Relaxed point defects in Sc6PtCl10 (P-1)

Each is one defect in a periodic cell, named by the atoms that it adds and removes. Nearby atoms may have rearranged, and its site needn't be the most stable one. Unless it was free, the lattice is the bulk crystal's, which may come from another functional.

One interstitial Pt atom (Cl30Pt4Sc18, charge -1, atomic moments summing to 0.7 μB), loosely relaxed in r2SCAN+rVV10:
52
Lattice="-3.3096 -4.9612 -7.6567 -7.5389 -2.9829 7.6566 -8.7409 7.9474 0.0021" pbc="T T T"
Sc -12.873 1.884 -5.59
Cl -8.893 -2.291 -5.371
Cl -5.503 -3.922 -4.893
Cl -10.93 2.212 -3.866
Cl -14.031 0.533 -3.647
Cl -7.605 0.616 -3.567
Cl -10.841 -1.044 -2.642
Cl -4.071 -0.965 -2.585
Cl -7.507 -2.586 -2.297
Sc -5.535 1.165 -2.04
Cl -9.597 5.282 -1.966
Sc -9.495 -6.692 -1.89
Sc -12.212 1.088 -1.915
Sc -15.065 -1.129 -1.794
Cl -7.326 -5.564 -1.455
Cl -6.993 3.265 -1.49
Sc -8.551 -0.528 -1.432
Sc -1.66 -0.462 -1.275
Cl -10.733 -4.419 -1.218
Cl -12.993 3.489 -1.226
Sc -5.535 -2.182 -0.829
Sc -12.117 -2.242 -0.672
Sc -7.37 5.86 -0.654
Cl -9.974 1.623 -0.563
Cl -3.119 1.691 -0.571
Pt -13.379 -0.111 -0.056
Pt -6.516 0.005 -0.019
Cl -15.886 -2.919 0.095
Pt -16.308 0.259 0.141
Pt -19.214 0.159 0.231
Cl -9.885 -1.61 0.67
Cl -3.081 -1.59 0.699
Sc -14.4 2.14 0.726
Sc -7.525 2.19 0.77
Sc -11.69 -5.643 0.859
Cl -6.55 -3.413 1.269
Cl -12.938 -3.47 1.424
Sc -4.519 0.598 1.426
Cl -8.485 4.563 1.383
Sc -11.415 0.541 1.475
Sc -14.809 -1.226 1.735
Sc -7.57 -1.124 1.973
Cl -12.223 2.764 2.102
Sc -17.616 1.01 2.213
Cl -9.839 -4.697 2.3
Cl -8.904 1.011 2.606
Cl -15.176 1.079 3.11
Cl -5.51 -0.729 3.392
Cl -12.025 -0.739 3.541
Cl -8.403 -2.153 4.323
Cl -14.094 3.902 4.705
Cl -10.42 1.829 5.307

One interstitial Pt atom (Cl30Pt4Sc18, charge -3, atomic moments summing to 0.7 μB), loosely relaxed in r2SCAN+rVV10:
52
Lattice="-3.3096 -4.9612 -7.6567 -7.5389 -2.9829 7.6566 -8.7409 7.9474 0.0021" pbc="T T T"
Pt -12.01 2.939 -7.613
Sc -12.98 1.761 -5.602
Cl -8.549 -2.141 -5.069
Cl -5.448 -3.934 -4.804
Cl -10.997 2.285 -4.029
Cl -14.159 0.784 -3.475
Cl -7.432 0.595 -3.448
Cl -10.744 -0.937 -2.628
Cl -4.302 -0.849 -2.615
Cl -10.091 5.125 -2.108
Cl -7.607 -2.625 -1.893
Sc -12.159 1.214 -1.924
Sc -5.52 1.555 -1.822
Cl -7.56 3.309 -1.807
Sc -1.953 -0.591 -1.394
Sc -8.486 -0.319 -1.283
Cl -13.222 3.575 -1.261
Cl -10.859 -4.462 -1.236
Sc -15.207 -0.692 -1.187
Sc -7.849 5.673 -0.862
Sc -12.085 -2.115 -0.712
Cl -16.342 1.767 -0.659
Sc -5.565 -1.951 -0.638
Cl -10 1.697 -0.571
Cl -4.883 3.735 -0.582
Cl -3.007 1.515 -0.508
Pt -13.107 0.063 0.079
Pt -6.49 0.292 0.154
Cl -9.789 -1.561 0.742
Sc -6.889 2.904 0.71
Pt -16.475 -1.903 0.757
Cl -3.295 -1.63 0.77
Sc -14.121 2.266 0.803
Sc -11.659 -5.776 0.894
Cl -8.978 4.335 1.334
Cl -12.845 -3.439 1.399
Cl -6.495 -3.286 1.395
Sc -17.466 0.397 1.45
Sc -11.143 0.682 1.539
Sc -4.457 0.678 1.584
Sc -14.236 -1.172 1.984
Sc -7.564 -0.901 2.084
Cl -9.652 -5.16 2.181
Cl -12.118 2.904 2.171
Cl -15.345 1.158 2.778
Cl -8.925 1.026 2.898
Cl -12.061 -0.579 3.605
Cl -5.481 -0.588 3.634
Cl -8.557 -2.272 4.179
Cl -14.05 3.945 4.86
Cl -10.571 2.459 5.282
Sc -6.506 -1.836 5.719

One interstitial Pt atom (Cl30Pt4Sc18, charge -5, atomic moments summing to 0.7 μB), loosely relaxed in r2SCAN+rVV10:
52
Lattice="-3.3096 -4.9612 -7.6567 -7.5389 -2.9829 7.6566 -8.7409 7.9474 0.0021" pbc="T T T"
Pt -12.036 2.945 -7.622
Sc -12.917 1.708 -5.618
Cl -8.428 -2.148 -5
Cl -5.427 -3.954 -4.799
Cl -11.023 2.35 -3.978
Cl -14.164 0.803 -3.482
Cl -7.43 0.614 -3.419
Cl -10.731 -0.929 -2.636
Cl -4.307 -0.875 -2.617
Cl -10.095 5.097 -2.132
Cl -7.606 -2.628 -1.85
Sc -12.165 1.219 -1.923
Sc -5.535 1.595 -1.781
Cl -7.51 3.345 -1.784
Sc -1.95 -0.627 -1.397
Cl -10.892 -4.455 -1.255
Sc -8.478 -0.297 -1.258
Sc -15.245 -0.669 -1.216
Cl -13.231 3.584 -1.246
Sc -7.821 5.695 -0.884
Sc -12.102 -2.104 -0.709
Cl -16.344 1.822 -0.671
Sc -5.554 -1.917 -0.609
Cl -10.013 1.695 -0.583
Cl -2.989 1.459 -0.509
Pt -13.116 0.056 0.069
Pt -6.494 0.306 0.175
Pt -16.567 -1.943 0.695
Cl -9.805 -1.577 0.74
Cl -3.292 -1.652 0.781
Sc -14.149 2.235 0.793
Sc -6.745 3.126 0.771
Sc -11.656 -5.788 0.897
Cl -9.023 4.251 1.344
Cl -12.856 -3.453 1.396
Cl -6.484 -3.285 1.412
Sc -17.436 0.324 1.424
Sc -11.169 0.656 1.541
Sc -4.453 0.7 1.592
Sc -14.38 -1.234 1.923
Sc -7.555 -0.894 2.097
Cl -9.651 -5.147 2.162
Cl -12.142 2.885 2.173
Cl -15.372 1.163 2.783
Cl -8.971 0.96 2.946
Cl -12.091 -0.602 3.595
Cl -5.473 -0.584 3.659
Cl -8.555 -2.306 4.162
Cl -14.045 3.991 4.79
Cl -10.553 2.518 5.229
Sc -6.507 -1.838 5.731
Cl -12.295 0.741 7.015

One interstitial Cl atom (Cl31Pt3Sc18, charge -1), relaxed in r2SCAN+rVV10:
52
Lattice="-3.3096 -4.9612 -7.6567 -7.5389 -2.9829 7.6566 -8.7409 7.9474 0.0021" pbc="T T T"
Sc -13.079 1.855 -5.691
Cl -8.83 -2.21 -5.5
Cl -5.6 -3.886 -4.993
Cl -11.042 2.357 -4.16
Cl -7.576 0.656 -3.605
Cl -14.088 0.776 -3.491
Cl -10.781 -1.004 -2.789
Cl -4.249 -1.276 -2.703
Cl -7.591 -2.849 -2.169
Sc -5.439 1.147 -2.192
Cl -9.75 5.053 -2.113
Sc -11.987 1.158 -1.953
Sc -1.966 -0.673 -1.524
Sc -8.483 -0.573 -1.526
Cl -10.892 -4.49 -1.42
Sc -15.001 -0.55 -1.433
Cl -13.092 3.436 -1.31
Cl -6.612 3.473 -1.124
Sc -5.578 -2.25 -0.809
Sc -12.062 -2.189 -0.802
Cl -3.244 1.606 -0.837
Cl -16.309 1.69 -0.708
Cl -9.733 1.65 -0.699
Sc -7.748 5.742 -0.746
Pt -6.488 0.006 -0.105
Pt -13.013 -0.002 0.034
Cl -9.698 -1.685 0.483
Cl -3.272 -1.686 0.637
Sc -11.872 -5.725 0.669
Cl -16.328 -1.609 0.651
Sc -13.949 2.198 0.823
Sc -7.538 2.152 0.778
Cl -13.382 -3.601 0.947
Cl -6.474 -3.488 1.294
Sc -17.662 0.633 1.388
Sc -4.538 0.599 1.354
Cl -8.687 4.506 1.374
Sc -11.179 0.384 1.778
Sc -7.515 -1.179 1.903
Cl -9.864 -5.08 2.023
Cl -11.835 2.879 1.955
Sc -13.938 -1.153 2.082
Cl -15.496 1.122 2.622
Cl -8.78 0.934 2.757
Cl -11.544 -1.982 2.952
Cl -5.46 -0.724 3.431
Cl -12.792 0.448 3.869
Cl -8.459 -2.419 4.06
Cl -13.967 3.892 4.918
Cl -10.685 2.309 5.365
Sc -6.49 -1.858 5.608
Pt -7.572 -2.977 7.594

One interstitial Cl atom (Cl31Pt3Sc18, charge -3), relaxed in r2SCAN+rVV10:
52
Lattice="-3.3096 -4.9612 -7.6567 -7.5389 -2.9829 7.6566 -8.7409 7.9474 0.0021" pbc="T T T"
Sc -12.988 1.771 -5.654
Cl -8.81 -2.147 -5.494
Cl -5.651 -4.072 -4.84
Cl -10.927 2.133 -4.102
Cl -13.686 0.09 -3.775
Cl -7.57 0.665 -3.462
Cl -10.742 -1.15 -2.659
Cl -4.281 -0.968 -2.63
Cl -7.504 -2.773 -2.095
Cl -15.468 1.908 -2.056
Cl -9.692 5.19 -2.088
Sc -12.103 1.082 -2.01
Sc -5.519 1.172 -1.931
Sc -9.178 -6.564 -1.51
Sc -1.86 -0.497 -1.48
Sc -8.518 -0.611 -1.386
Sc -15.173 -0.539 -1.37
Cl -6.596 3.452 -1.332
Cl -11.018 -4.492 -1.242
Cl -12.879 3.551 -1.245
Sc -7.638 5.875 -0.777
Sc -12.188 -2.246 -0.731
Sc -5.483 -2.183 -0.687
Cl -9.812 1.653 -0.652
Cl -3.272 1.679 -0.566
Pt -19.541 0.039 0.049
Pt -13.102 -0.025 0.005
Pt -6.547 -0.004 0.052
Cl -8.249 -5.075 0.414
Sc -14.445 2.138 0.509
Cl -9.84 -1.664 0.688
Cl -3.22 -1.615 0.666
Cl -16.338 -1.882 0.793
Sc -7.528 2.2 0.779
Sc -11.819 -5.784 0.89
Cl -8.667 4.471 1.187
Cl -13.034 -3.473 1.435
Sc -17.494 0.61 1.5
Sc -4.593 0.567 1.535
Sc -11.205 0.67 1.46
Cl -6.098 -3.246 1.559
Sc -7.622 -1.175 2.039
Sc -14.165 -1.121 1.987
Cl -12.237 2.779 2.074
Cl -10.217 -5.486 2.728
Cl -8.88 1.097 2.722
Cl -15.298 1.047 2.847
Cl -12.083 -0.673 3.545
Cl -5.787 -0.47 3.62
Cl -8.811 -2.284 4.029
Cl -13.988 3.999 4.888
Cl -10.922 2.058 5.658

One interstitial Cl atom (Cl31Pt3Sc18, charge -2, atomic moments summing to 0.8 μB), loosely relaxed in r2SCAN+rVV10:
52
Lattice="-3.3096 -4.9612 -7.6567 -7.5389 -2.9829 7.6566 -8.7409 7.9474 0.0021" pbc="T T T"
Sc -13.091 1.854 -5.696
Cl -8.847 -2.195 -5.528
Cl -5.606 -3.892 -5
Cl -11.05 2.36 -4.179
Cl -7.613 0.653 -3.635
Cl -14.093 0.75 -3.506
Cl -10.787 -1.021 -2.797
Cl -4.259 -1.305 -2.708
Sc -5.462 1.136 -2.265
Cl -7.602 -2.854 -2.166
Cl -9.764 5.069 -2.12
Sc -11.985 1.154 -1.969
Sc -8.48 -0.558 -1.56
Sc -1.977 -0.656 -1.526
Cl -10.891 -4.493 -1.425
Sc -15.001 -0.575 -1.419
Cl -13.113 3.43 -1.335
Cl -6.662 3.474 -1.136
Sc -5.582 -2.252 -0.799
Sc -12.038 -2.169 -0.775
Cl -3.257 1.619 -0.835
Cl -9.721 1.671 -0.774
Cl -16.314 1.687 -0.71
Sc -7.749 5.753 -0.744
Pt -6.501 -0.007 -0.098
Pt -13.017 0.011 -0.008
Cl -9.69 -1.69 0.48
Cl -3.274 -1.681 0.629
Cl -16.364 -1.626 0.62
Sc -11.878 -5.724 0.657
Sc -7.573 2.132 0.756
Sc -13.947 2.179 0.814
Cl -13.303 -3.589 1.03
Cl -6.465 -3.49 1.305
Sc -4.554 0.612 1.331
Sc -17.652 0.614 1.376
Cl -8.703 4.508 1.368
Sc -11.227 0.369 1.836
Sc -7.532 -1.178 1.9
Cl -11.838 2.905 1.941
Cl -9.859 -5.092 2.016
Sc -13.799 -1.131 2.184
Cl -15.496 1.118 2.63
Cl -8.787 0.934 2.757
Cl -11.44 -1.948 3.072
Cl -5.462 -0.709 3.434
Cl -12.759 0.494 3.93
Cl -8.423 -2.445 4.061
Cl -13.979 3.896 4.904
Cl -10.678 2.27 5.425
Sc -6.484 -1.854 5.611
Pt -7.581 -2.972 7.593

Sc in place of one Pt atom (Cl30Pt2Sc19, charge +1, atomic moments summing to 1.5 μB), loosely relaxed in r2SCAN+rVV10:
51
Lattice="-3.3096 -4.9612 -7.6567 -7.5389 -2.9829 7.6566 -8.7409 7.9474 0.0021" pbc="T T T"
Cl -8.71 -2.14 -5.429
Sc -13.003 1.468 -5.419
Cl -5.262 -4.032 -5.196
Cl -11 2.257 -4.129
Cl -7.535 0.768 -3.443
Cl -14.227 0.774 -3.336
Cl -4.247 -1.046 -2.785
Cl -10.79 -0.985 -2.704
Cl -7.483 -2.799 -2.144
Cl -9.64 4.577 -2.006
Sc -12.037 1.187 -1.918
Sc -5.43 1.233 -1.942
Sc -15.115 -0.618 -1.369
Sc -8.438 -0.592 -1.437
Cl -10.796 -4.376 -1.349
Cl -13.108 3.468 -1.274
Cl -6.479 3.519 -1.226
Sc -12.105 -2.135 -0.784
Sc -5.497 -2.193 -0.739
Sc -7.862 5.844 -0.735
Cl -16.464 1.633 -0.631
Cl -9.764 1.607 -0.596
Cl -3.182 1.789 -0.517
Sc -1.349 -0.078 -0.155
Pt -13.097 0.036 0.046
Pt -6.43 0.023 0.018
Sc -11.713 -5.346 0.745
Cl -16.448 -1.676 0.693
Cl -9.794 -1.631 0.679
Cl -3.228 -1.69 0.816
Sc -14.096 2.229 0.847
Sc -7.381 2.218 0.815
Sc -17.89 0.447 1.25
Cl -6.524 -3.426 1.35
Cl -8.68 4.383 1.321
Cl -13.032 -3.321 1.411
Sc -11.087 0.655 1.49
Sc -4.495 0.589 1.556
Sc -7.506 -1.075 2.005
Sc -14.137 -1.047 2.071
Cl -9.676 -5.11 2.234
Cl -12.052 2.862 2.168
Cl -15.508 1.053 2.672
Cl -8.774 1.118 2.728
Cl -12.035 -0.603 3.546
Cl -5.518 -0.719 3.606
Cl -8.717 -1.92 4.153
Sc -9.224 -4.266 4.786
Cl -14.088 3.909 4.951
Cl -10.817 2.166 5.571
Sc -6.665 -1.94 5.778

Sc in place of one Pt atom (Cl30Pt2Sc19, charge +3), relaxed in r2SCAN+rVV10:
51
Lattice="-3.3096 -4.9612 -7.6567 -7.5389 -2.9829 7.6566 -8.7409 7.9474 0.0021" pbc="T T T"
Cl -8.696 -2.133 -5.402
Sc -13.024 1.316 -5.296
Cl -5.093 -4.068 -5.23
Cl -11.01 2.203 -4.153
Cl -7.499 0.778 -3.423
Cl -14.268 0.857 -3.231
Cl -10.8 -0.957 -2.721
Cl -3.993 -0.987 -2.575
Cl -7.439 -2.796 -2.149
Cl -9.644 4.538 -2.069
Sc -12.001 1.207 -1.86
Sc -5.425 1.268 -1.93
Sc -8.425 -0.605 -1.461
Cl -10.858 -4.364 -1.386
Sc -15.167 -0.636 -1.369
Cl -13.091 3.479 -1.234
Cl -6.467 3.53 -1.209
Sc -12.129 -2.12 -0.842
Sc -5.49 -2.211 -0.721
Sc -7.901 5.822 -0.75
Cl -16.552 1.597 -0.619
Cl -9.739 1.607 -0.589
Cl -3.102 1.77 -0.43
Sc -1.266 -0.097 -0.153
Pt -6.406 0.027 0.02
Pt -13.134 0.047 0.057
Cl -9.787 -1.625 0.65
Sc -11.766 -5.204 0.728
Cl -16.516 -1.671 0.687
Sc -7.346 2.233 0.832
Cl -3.158 -1.641 0.88
Sc -14.084 2.268 0.885
Sc -17.999 0.405 1.212
Cl -8.742 4.342 1.286
Cl -6.527 -3.413 1.356
Cl -13.081 -3.257 1.4
Sc -11.084 0.659 1.497
Sc -4.479 0.601 1.612
Sc -7.515 -1.068 1.985
Cl -9.675 -5.096 2.104
Sc -14.196 -1.013 2.073
Cl -12.042 2.863 2.192
Cl -15.595 1.067 2.62
Cl -8.766 1.105 2.715
Cl -12.057 -0.623 3.52
Cl -5.536 -0.725 3.598
Cl -8.719 -1.978 4.109
Sc -9.14 -4.372 4.573
Cl -14.153 3.898 4.945
Cl -10.852 2.166 5.556
Sc -6.7 -1.938 5.758

Sc in place of one Pt atom (Cl30Pt2Sc19, charge -1), loosely relaxed in r2SCAN+rVV10:
51
Lattice="-3.3096 -4.9612 -7.6567 -7.5389 -2.9829 7.6566 -8.7409 7.9474 0.0021" pbc="T T T"
Cl -8.707 -2.169 -5.525
Sc -12.878 1.591 -5.46
Cl -5.418 -3.982 -5.114
Cl -10.9 2.255 -4.033
Cl -7.583 0.719 -3.49
Cl -14.175 0.651 -3.446
Cl -4.385 -1.047 -2.847
Cl -10.814 -1.025 -2.742
Cl -7.573 -2.819 -2.153
Cl -9.675 4.888 -2.154
Sc -12.081 1.146 -1.98
Sc -5.502 1.205 -1.975
Sc -1.941 -0.873 -1.883
Cl -10.795 -4.34 -1.382
Sc -15.136 -0.611 -1.389
Sc -8.506 -0.602 -1.44
Cl -13.142 3.455 -1.343
Cl -6.549 3.499 -1.278
Sc -12.13 -2.173 -0.787
Sc -5.546 -2.2 -0.804
Cl -3.107 1.534 -0.681
Cl -16.406 1.643 -0.639
Cl -9.793 1.654 -0.635
Sc -7.935 5.932 -0.61
Pt -13.105 0.013 0.017
Pt -6.502 -0.007 -0.012
Sc -0.862 0.135 0.254
Cl -3.122 -1.617 0.555
Cl -16.415 -1.67 0.702
Cl -9.813 -1.636 0.668
Sc -11.541 -5.39 0.81
Sc -14.128 2.193 0.781
Sc -7.432 2.206 0.766
Cl -13.082 -3.398 1.328
Cl -6.459 -3.434 1.306
Sc -17.837 0.534 1.388
Sc -11.113 0.638 1.449
Cl -8.669 4.361 1.394
Sc -4.517 0.547 1.453
Sc -14.154 -1.094 2.019
Sc -7.495 -1.128 2.009
Cl -12.068 2.856 2.108
Cl -9.577 -5.044 2.22
Cl -15.414 1.041 2.705
Cl -8.784 1.051 2.723
Cl -5.469 -0.727 3.537
Cl -12.046 -0.648 3.522
Cl -8.614 -2.244 4.039
Cl -14.116 3.934 5.023
Cl -10.853 2.136 5.555
Sc -6.733 -1.906 5.864

Sc in place of one Pt atom (Cl30Pt2Sc19, charge -3), relaxed in r2SCAN+rVV10:
51
Lattice="-3.3096 -4.9612 -7.6567 -7.5389 -2.9829 7.6566 -8.7409 7.9474 0.0021" pbc="T T T"
Cl -8.725 -2.163 -5.521
Sc -12.815 1.608 -5.391
Cl -5.44 -3.973 -5.076
Cl -10.848 2.31 -3.99
Cl -14.244 0.652 -3.466
Cl -7.575 0.719 -3.493
Cl -4.379 -1.086 -2.939
Cl -10.789 -1.046 -2.746
Cl -7.543 -2.832 -2.136
Sc -12.129 1.114 -2.07
Cl -9.757 4.908 -2.067
Sc -5.443 1.165 -1.978
Sc -1.992 -0.798 -1.798
Cl -10.878 -4.36 -1.435
Sc -15.185 -0.589 -1.397
Sc -8.474 -0.609 -1.44
Cl -13.133 3.453 -1.364
Cl -6.553 3.492 -1.304
Sc -12.158 -2.19 -0.793
Sc -5.457 -2.173 -0.797
Cl -3.115 1.548 -0.654
Cl -9.775 1.636 -0.652
Cl -16.386 1.677 -0.659
Sc -7.943 5.966 -0.603
Pt -13.108 0.003 0.011
Pt -6.488 -0.011 -0.008
Sc -0.892 0.147 0.3
Cl -3.13 -1.627 0.614
Cl -16.389 -1.698 0.705
Cl -9.808 -1.658 0.656
Sc -7.444 2.201 0.73
Sc -11.488 -5.395 0.828
Sc -14.133 2.187 0.753
Cl -13.074 -3.403 1.333
Cl -6.433 -3.434 1.324
Sc -17.82 0.521 1.347
Sc -11.118 0.634 1.407
Cl -8.666 4.352 1.415
Sc -4.517 0.545 1.459
Sc -14.159 -1.096 2.011
Sc -7.497 -1.133 2.008
Cl -12.049 2.86 2.078
Cl -9.535 -5.039 2.242
Cl -15.414 1.049 2.706
Cl -8.794 1.052 2.715
Cl -5.474 -0.716 3.546
Cl -12.03 -0.642 3.513
Cl -8.643 -2.215 4.049
Cl -14.13 3.914 4.976
Cl -10.892 2.133 5.541
Sc -6.736 -1.928 5.901

Sc in place of one Pt atom (Cl30Pt2Sc19, charge +2, atomic moments summing to 0.8 μB), relaxed in r2SCAN+rVV10:
51
Lattice="-3.3096 -4.9612 -7.6567 -7.5389 -2.9829 7.6566 -8.7409 7.9474 0.0021" pbc="T T T"
Cl -8.714 -2.139 -5.432
Sc -12.993 1.432 -5.379
Cl -5.231 -4.046 -5.223
Cl -10.996 2.256 -4.131
Cl -7.52 0.768 -3.429
Cl -14.223 0.804 -3.297
Cl -4.222 -1.049 -2.771
Cl -10.79 -0.977 -2.712
Cl -7.481 -2.808 -2.134
Cl -9.675 4.591 -1.982
Sc -12.017 1.194 -1.894
Sc -5.421 1.227 -1.928
Cl -10.812 -4.38 -1.361
Sc -15.112 -0.638 -1.374
Sc -8.441 -0.605 -1.448
Cl -13.106 3.462 -1.248
Cl -6.503 3.512 -1.227
Sc -12.094 -2.13 -0.798
Sc -5.493 -2.199 -0.742
Sc -7.858 5.836 -0.748
Cl -16.458 1.623 -0.627
Cl -9.753 1.61 -0.592
Cl -3.19 1.807 -0.51
Sc -1.359 -0.075 -0.201
Pt -6.438 0.018 0.032
Pt -13.106 0.045 0.06
Sc -11.735 -5.316 0.737
Cl -16.46 -1.682 0.686
Cl -9.795 -1.629 0.679
Cl -3.207 -1.673 0.836
Sc -7.389 2.224 0.824
Sc -14.097 2.247 0.874
Sc -17.902 0.441 1.232
Cl -8.684 4.389 1.32
Cl -6.519 -3.414 1.361
Cl -13.04 -3.295 1.392
Sc -11.083 0.668 1.504
Sc -4.494 0.6 1.572
Sc -7.525 -1.083 2.007
Sc -14.158 -1.046 2.071
Cl -9.673 -5.111 2.176
Cl -12.047 2.869 2.178
Cl -15.528 1.051 2.667
Cl -8.773 1.111 2.731
Cl -12.054 -0.609 3.538
Cl -5.515 -0.732 3.591
Cl -8.707 -1.927 4.189
Sc -9.225 -4.294 4.705
Cl -14.086 3.897 4.949
Cl -10.81 2.157 5.565
Sc -6.624 -1.935 5.761

Sc in place of one Pt atom (Cl30Pt2Sc19, charge -2, atomic moments summing to 0.8 μB), loosely relaxed in r2SCAN+rVV10:
51
Lattice="-3.3096 -4.9612 -7.6567 -7.5389 -2.9829 7.6566 -8.7409 7.9474 0.0021" pbc="T T T"
Cl -8.72 -2.171 -5.53
Sc -12.835 1.591 -5.389
Cl -5.42 -3.974 -5.095
Cl -10.857 2.304 -3.995
Cl -7.574 0.71 -3.497
Cl -14.245 0.66 -3.443
Cl -4.399 -1.06 -2.903
Cl -10.802 -1.04 -2.746
Cl -7.551 -2.826 -2.139
Cl -9.72 4.896 -2.099
Sc -12.115 1.124 -2.044
Sc -5.476 1.19 -1.981
Sc -1.978 -0.836 -1.839
Cl -10.834 -4.345 -1.406
Sc -15.16 -0.604 -1.389
Sc -8.491 -0.61 -1.443
Cl -13.141 3.449 -1.36
Cl -6.552 3.49 -1.293
Sc -12.146 -2.185 -0.792
Sc -5.49 -2.185 -0.804
Cl -3.118 1.529 -0.682
Cl -9.787 1.639 -0.648
Cl -16.396 1.658 -0.646
Sc -7.942 5.95 -0.604
Pt -13.104 0.007 0.009
Pt -6.494 -0.009 -0.014
Sc -0.873 0.138 0.282
Cl -3.137 -1.626 0.586
Cl -16.404 -1.686 0.707
Cl -9.811 -1.648 0.66
Sc -7.445 2.202 0.742
Sc -11.5 -5.375 0.838
Sc -14.13 2.187 0.759
Cl -13.091 -3.4 1.324
Cl -6.447 -3.434 1.304
Sc -17.818 0.533 1.374
Sc -11.113 0.635 1.423
Cl -8.664 4.355 1.408
Sc -4.513 0.543 1.456
Sc -14.157 -1.091 2.012
Sc -7.498 -1.134 2.009
Cl -12.06 2.854 2.086
Cl -9.534 -5.031 2.235
Cl -15.403 1.049 2.708
Cl -8.787 1.049 2.715
Cl -12.037 -0.651 3.51
Cl -5.474 -0.717 3.536
Cl -8.632 -2.216 4.053
Cl -14.122 3.925 5.005
Cl -10.873 2.134 5.544
Sc -6.73 -1.911 5.885

Sc in place of one Cl atom (Cl29Pt3Sc19, charge +2, atomic moments summing to 1.4 μB), loosely relaxed in r2SCAN+rVV10:
51
Lattice="-3.3096 -4.9612 -7.6567 -7.5389 -2.9829 7.6566 -8.7409 7.9474 0.0021" pbc="T T T"
Sc -13.06 1.827 -5.662
Cl -8.735 -2.149 -5.573
Cl -5.589 -3.933 -4.951
Cl -11.014 2.352 -4.15
Cl -14.055 0.686 -3.489
Cl -7.585 0.724 -3.539
Cl -4.25 -0.948 -2.893
Cl -10.799 -1.065 -2.787
Cl -9.783 5.143 -2.182
Cl -7.654 -2.827 -2.129
Sc -11.982 1.145 -2.009
Sc -5.585 1.152 -1.966
Sc -8.567 -0.59 -1.486
Cl -10.969 -4.555 -1.412
Sc -14.968 -0.602 -1.421
Sc -1.991 -0.648 -1.414
Cl -13.08 3.457 -1.319
Cl -6.556 3.461 -1.31
Sc -5.65 -2.276 -0.78
Sc -12.045 -2.249 -0.828
Sc -7.763 5.734 -0.814
Cl -3.303 1.628 -0.673
Cl -9.742 1.755 -0.734
Cl -16.255 1.659 -0.64
Pt -12.94 -0.027 0.039
Pt -6.586 -0.03 -0.004
Cl -3.304 -1.692 0.637
Sc -11.927 -5.792 0.67
Cl -16.31 -1.647 0.673
Sc -13.89 2.222 0.817
Sc -7.489 2.235 0.807
Cl -6.475 -3.473 1.339
Cl -8.671 4.511 1.305
Cl -13.063 -3.496 1.407
Sc -17.58 0.577 1.419
Sc -10.89 0.672 1.39
Sc -4.583 0.553 1.456
Cl -9.815 -4.975 1.977
Sc -14.112 -1.069 2.016
Sc -7.589 -1.114 2.022
Cl -11.902 2.838 2.158
Sc -10.77 -2.629 2.32
Cl -15.304 1.104 2.722
Cl -8.73 1.124 2.802
Cl -5.508 -0.704 3.53
Cl -11.967 -0.651 3.572
Cl -8.726 -2.338 4.074
Cl -13.965 3.935 4.937
Cl -10.859 2.086 5.636
Sc -6.442 -1.827 5.676
Pt -16.267 4.963 7.64

Sc in place of one Cl atom (Cl29Pt3Sc19, charge +4), loosely relaxed in r2SCAN+rVV10:
51
Lattice="-3.3096 -4.9612 -7.6567 -7.5389 -2.9829 7.6566 -8.7409 7.9474 0.0021" pbc="T T T"
Pt -3.329 -4.91 -7.62
Cl -8.805 -2.093 -5.555
Sc -13.136 1.867 -5.593
Cl -5.617 -3.874 -4.907
Cl -11.034 2.301 -4.156
Cl -14.119 0.699 -3.486
Cl -7.592 0.729 -3.549
Cl -10.84 -1.031 -2.767
Cl -4.225 -0.989 -2.784
Cl -9.822 5.18 -2.237
Cl -7.636 -2.829 -2.145
Sc -5.547 1.198 -2.05
Sc -12.026 1.159 -2.005
Sc -15.079 -0.673 -1.514
Sc -8.554 -0.605 -1.534
Cl -13.105 3.489 -1.379
Cl -10.905 -4.493 -1.311
Sc -2.077 -0.547 -1.305
Cl -6.682 3.474 -1.347
Sc -5.572 -2.161 -0.944
Sc -12.105 -2.231 -0.846
Cl -16.306 1.62 -0.685
Cl -9.8 1.681 -0.677
Cl -3.299 1.716 -0.659
Sc -7.772 5.742 -0.638
Pt -13.095 0.002 -0.032
Pt -6.558 0.027 -0.047
Cl -16.325 -1.697 0.642
Cl -9.826 -1.639 0.623
Sc -11.994 -5.729 0.731
Cl -3.332 -1.668 0.681
Sc -14.008 2.276 0.68
Sc -7.522 2.258 0.791
Cl -6.656 -3.48 1.284
Cl -8.794 4.51 1.326
Cl -12.885 -3.421 1.365
Sc -11.087 0.663 1.436
Sc -17.561 0.542 1.459
Sc -4.594 0.646 1.489
Sc -14.057 -1.219 1.954
Sc -7.639 -1.031 1.955
Cl -12.071 2.854 2.109
Cl -8.828 1.095 2.736
Cl -15.241 1.044 2.752
Sc -16.386 3.234 3.309
Cl -12.033 -0.681 3.452
Cl -5.554 -0.742 3.463
Cl -8.621 -2.417 4.089
Cl -14.203 3.833 4.815
Cl -10.83 2.089 5.525
Sc -6.487 -1.733 5.722
